Relaxed structures from a DFT study of an O vacancy near the interface of amorphous HfO2 on amorphous InGa3Zn2O8

They can include metastable forms and reference structures, such as a clean host or a free molecule. Learned potentials proposed many of the starting structures, and made any amorphous part.

A reaction's end (Ga30H2Hf40In10O159Zn20, charge +2), relaxed in HSE06:
261
Lattice="11 0 0 0 11 0 0 0 25.96" pbc="T T T"
O 6.244 8.441 0.033
Ga 0.878 4.866 0.147
O 0.66 1.343 0.403
Ga 1.819 9.399 0.564
O 4.303 0.015 0.68
O 4.533 5.768 0.739
O 0.428 8.191 0.9
O 3.441 8.471 0.909
Zn 4.804 1.907 1.014
O 10.288 5.887 0.954
In 9.803 2.398 1.079
O 7.786 9.959 1.293
O 1.84 5.563 1.629
Zn 7.331 0.827 1.663
O 7.216 5.832 1.697
Zn 7.091 7.998 1.76
In 9.852 9.794 1.817
Zn 5.716 4.579 2.023
O 1.134 10.396 1.994
Ga 1.463 1.294 2.127
O 6.322 2.641 2.12
Ga 4.519 9.776 2.072
O 3.208 2.044 2.246
Ga 0.552 6.819 2.259
O 0.675 3.075 2.352
In 3.501 6.781 2.419
O 8.992 7.786 2.403
O 9.414 0.855 2.504
Ga 8.915 5.727 2.506
Zn 2.593 3.897 2.63
O 9.106 3.775 2.688
O 5.253 8.076 2.853
O 5.825 0.046 2.964
O 1.772 7.867 3.161
O 4.242 4.895 3.334
O 3.414 10.137 3.514
Zn 7.609 2.845 3.581
O 10.652 5.864 3.569
Zn 4.085 0.963 3.743
Ga 10.855 4.047 3.685
Ga 1.589 9.659 3.774
O 10.413 9.591 3.984
O 1.204 0.855 4.06
O 8.26 6.03 4.329
Ga 6.811 10.624 4.426
In 9.112 7.941 4.534
In 10.139 0.688 4.555
O 1.959 4.184 4.611
Ga 5.494 7.843 4.68
O 7.129 8.859 4.721
O 8.066 0.941 4.932
O 3.469 6.864 4.861
O 10.459 2.924 5.095
O 6.713 3.51 5.104
Ga 3.568 5.046 5.125
O 3.784 1.843 5.38
In 1.811 2.28 5.48
Ga 7.271 5.156 5.54
O 5.875 6.339 5.628
O 1.74 9.347 5.682
O 5.912 0.19 5.943
Ga 2.75 7.923 6.13
Zn 5.154 2.889 6.152
O 4.601 8.579 6.342
O 9.785 7.87 6.487
O 10.665 0.249 6.583
Ga 7.494 1.107 6.749
Zn 0.06 9.33 6.704
H 2.875 10.567 6.726
O 4.094 4.46 6.819
Ga 10.377 3.411 6.879
Ga 4.983 10.173 7.066
H 3.215 0.083 7.207
O 1.024 2.705 7.332
O 7.877 5.206 7.31
O 10.451 5.138 7.418
Zn 5.75 7.035 7.378
O 6.328 2.276 7.577
O 9.05 2.302 7.572
Ga 9.105 6.622 7.656
O 2.058 7.315 7.705
O 8.231 10.737 7.823
Ga 9.873 0.552 8.217
O 7.412 7.646 8.214
Zn 0.904 5.843 8.337
O 5.754 10.416 8.637
In 7.673 3.567 8.697
O 0.255 9.726 8.727
Ga 4.232 4.543 8.764
O 4.598 6.513 8.83
Ga 7.405 9.389 8.886
Zn 1.795 2.461 8.991
O 3.76 2.76 9.125
Zn 5.467 1.494 9.197
O 10.18 6.92 9.311
O 3.584 9.089 9.35
Ga 2.959 7.254 9.391
O 5.995 4.539 9.611
O 2.349 5.427 9.645
Ga 1.921 9.79 9.575
O 1.983 0.546 9.976
O 9.852 0.974 10.03
O 7.153 2.006 10.098
Ga 10.502 8.671 10.081
In 6.296 6.558 10.229
O 8.801 9.38 10.199
O 8.818 4.13 10.463
O 1.51 8.101 10.524
O 6.344 8.762 10.472
O 1.167 2.965 10.745
Ga 9.508 5.824 10.73
Ga 4.821 9.838 10.666
O 4.823 0.649 10.801
Ga 8.259 0.877 11.031
Zn 0.439 0.584 11.131
In 3.296 1.917 11.229
O 8.111 6.852 11.17
Ga 1.82 4.666 11.435
Zn 7.165 3.415 11.564
O 10.969 5.226 11.642
O 3.537 3.946 11.676
Ga 7.823 8.8 11.736
O 5.004 6.621 11.836
O 0.03 9.576 11.811
In 10.202 3.124 12.071
O 7.578 10.666 12.236
O 4.338 9.268 12.322
O 8.321 2.064 12.501
Ga 4.679 5.015 12.548
Ga 1.116 8.037 12.501
O 10.935 1.288 12.834
O 2.056 6.33 12.783
O 2.754 0.894 12.929
O 6.203 4.114 12.984
Zn 5.58 8.01 13.171
O 1.266 3.704 13.289
O 10.522 7.355 13.293
O 7.489 8.176 13.392
Zn 10.372 10.412 13.467
Zn 3.423 10.186 13.651
O 9.682 4.201 13.807
Hf 0.232 5.511 13.854
Hf 7.377 0.803 14.115
Hf 1.541 1.92 14.123
O 2.03 8.604 14.074
O 4.269 5.241 14.378
Zn 8.852 7.384 14.527
O 5.697 2.03 14.736
Hf 3.137 6.926 14.72
O 8.91 10.683 14.719
O 4.863 7.952 14.962
O 0.537 10.833 15.041
Hf 5.727 4.023 15.064
O 8.444 2.137 15.339
O 1.63 5.663 15.349
O 6.09 10.611 15.257
O 2.991 2.42 15.499
O 3.27 10.564 15.531
O 7.327 5.054 15.594
O 10.062 5.946 15.585
O 0.352 2.239 15.739
Hf 9.131 4.077 15.828
Hf 9.924 0.859 16.098
Hf 4.579 0.966 16.132
O 7.94 7.876 16.165
Hf 1.527 9.468 16.179
Hf 6.153 8.856 16.422
O 2.662 7.674 16.598
O 10.969 8.101 16.701
O 5.397 3.975 17.041
O 10.946 4.135 17.069
Hf 0.671 6.204 17.081
Hf 1.81 2.996 17.156
O 5.469 7.197 17.543
O 10.135 10.387 17.479
O 5.943 1.222 17.606
O 8.437 4.288 17.729
Hf 9.122 8.501 17.743
Hf 6.845 5.636 17.81
O 9.519 1.846 17.87
O 3.489 1.882 17.885
O 4.928 9.729 17.891
O 7.482 9.711 17.871
O 2.148 10.081 17.907
O 2.169 4.836 18.003
Hf 3.671 8.092 18.431
O 1.042 1.769 18.546
O 8.237 6.858 18.691
Hf 5.274 2.848 18.8
Hf 10.052 3.659 18.916
O 10.754 5.771 18.918
O 1.655 7.519 18.99
Hf 10.085 0.432 19.234
Hf 6.41 10.95 19.198
Hf 2.68 0.5 19.318
O 6.089 4.767 19.429
O 10.134 8.441 19.54
O 3.832 6.458 19.66
O 6.91 2.105 19.802
Hf 1.782 5.63 19.918
O 4.632 0.942 19.98
O 3.276 9.429 20.085
O 8.369 10.808 20.09
O 0.779 10.797 20.18
O 0.74 3.897 20.319
O 8.873 4.537 20.299
O 9.884 2.082 20.443
O 4.197 3.451 20.434
Hf 9.464 6.519 20.449
Hf 0.961 8.779 20.507
O 6.144 9.757 20.901
O 2.38 1.599 21.128
Hf 4.74 5.341 21.168
Hf 7.583 3.284 21.279
O 0.411 6.8 21.276
O 8.059 7.698 21.326
Hf 0.577 2.28 21.514
O 2.664 5.605 21.742
Hf 8.094 9.645 21.78
Hf 4.385 9.066 21.857
O 10.269 9.462 21.923
Hf 4.224 2.018 21.989
O 6.632 4.933 21.984
O 5.284 7.196 22.009
O 2.292 8.451 22.131
O 6.231 2.172 22.529
O 9.129 5.749 22.53
O 4.272 10.981 22.534
O 8.707 2.804 22.907
O 4.242 3.979 22.897
Hf 7.226 6.706 22.945
O 0.513 3.456 23.126
Hf 1.647 6.787 23.061
O 0.44 0.938 23.236
O 7.117 8.755 23.442
O 8.667 10.754 23.469
Hf 10.662 10.158 23.714
Hf 9.701 4.336 23.813
O 3.193 1.727 24.022
O 0.382 8.233 23.993
O 4.258 8.942 24.015
Hf 7.117 2.245 24.412
O 3.098 6.359 24.418
O 0.304 5.806 24.502
O 5.789 5.989 24.468
Hf 3.963 10.882 24.563
O 6.125 0.342 24.739
Hf 1.302 2.166 24.663
Hf 4.146 4.492 24.765
O 8.42 6.798 24.774
O 8.046 4.01 24.982
O 1.964 10.349 24.985
Hf 7.514 9.922 25.105
Hf 4.624 7.473 25.335
O 5.439 3.04 25.43
Hf 10.201 7.382 25.377
O 10.684 3.508 25.529
O 2.342 3.823 25.481
O 9.618 9.448 25.467
Zn 7.246 5.55 25.773
O 8.261 1.393 25.913
